Relaxed structures: I41md NbAs(001) on Fm-3m Ag(111)

3 cells of NbAs(001) on 5 of Ag(111), with [1-10] along [1-21]; the film is strained by +2.4% and −1.5% in the plane and −0.3% along its normal. The learned potential PET-MAD placed the film on the substrate, for up to three pairs of terminations. DFT then relaxed up to 6 Å on each side of the interface, with the rest of the substrate held and the rest of the film rigid, and the same atoms of each slab alone.

The interface (25 Ag, 12 As and 12 Nb atoms), relaxed in r2SCAN+rVV10:
49
Lattice="0 5.0002 0 -7.2172 -2.5001 0 0 0 34.56" pbc="T T F"
Ag -7.216 -0.834 6.595
Ag -4.329 -0.834 6.595
Ag -5.772 1.666 6.595
Ag -2.886 1.666 6.595
Ag -1.442 4.166 6.595
Ag -5.773 -0.004 8.954
Ag -2.886 -0.004 8.954
Ag -7.216 2.496 8.954
Ag -4.329 2.496 8.954
Ag -1.442 2.496 8.954
Ag -5.774 -1.667 11.303
Ag -4.33 0.833 11.303
Ag -1.443 0.833 11.303
Ag -2.887 3.334 11.303
Ag 0 3.334 11.303
Ag -7.204 -0.861 13.649
Ag -4.324 -0.812 13.621
Ag -2.885 1.682 13.637
Ag -5.76 1.676 13.655
Ag -1.45 4.152 13.66
Ag -5.777 -0.012 15.98
Ag -2.912 0.071 15.996
Ag -1.428 2.39 16.006
Ag -4.319 2.619 16.022
Ag -0.026 4.85 16.04
Nb -6.945 -1.166 18.385
Nb -4.568 1.14 18.378
Nb -2.147 3.749 18.383
As -2.149 1.248 19.243
As -4.541 -1.329 19.263
As -6.969 1.307 19.264
Nb -3.348 -0.019 21.229
Nb -5.756 2.493 21.243
Nb -0.949 2.507 21.23
As -5.756 -0.006 22.191
As -0.948 0.002 22.195
As -3.348 2.487 22.195
Nb -4.554 -1.256 24.145
Nb -6.96 1.244 24.145
Nb -2.148 1.244 24.145
As -6.959 -1.256 25.114
As -4.554 1.244 25.114
As -2.148 3.744 25.114
Nb -5.759 0.002 27.106
Nb -0.947 0.002 27.106
Nb -3.353 2.502 27.106
As -3.355 0.001 28.033
As -5.761 2.501 28.033
As -0.949 2.501 28.033

The strained slab of I41md NbAs(001) alone (12 As and 12 Nb atoms), relaxed in r2SCAN+rVV10:
24
Lattice="0 5.0002 0 -7.2172 -2.5001 0 0 0 22.4" pbc="T T F"
Nb -6.957 -1.245 6.306
Nb -4.551 1.255 6.306
Nb -2.146 3.755 6.306
As -4.551 -1.245 7.097
As -6.957 1.255 7.097
As -2.145 1.255 7.097
Nb -3.348 0.005 9.083
Nb -5.754 2.505 9.083
Nb -0.943 2.505 9.083
As -5.754 0.005 10.048
As -0.943 0.005 10.048
As -3.348 2.505 10.048
Nb -4.551 -1.245 11.998
Nb -6.957 1.255 11.998
Nb -2.145 1.255 11.998
As -6.957 -1.245 12.967
As -4.551 1.256 12.967
As -2.145 3.756 12.967
Nb -5.756 0.013 14.96
Nb -0.945 0.013 14.96
Nb -3.35 2.513 14.96
As -3.352 0.012 15.886
As -5.758 2.512 15.886
As -0.947 2.512 15.886
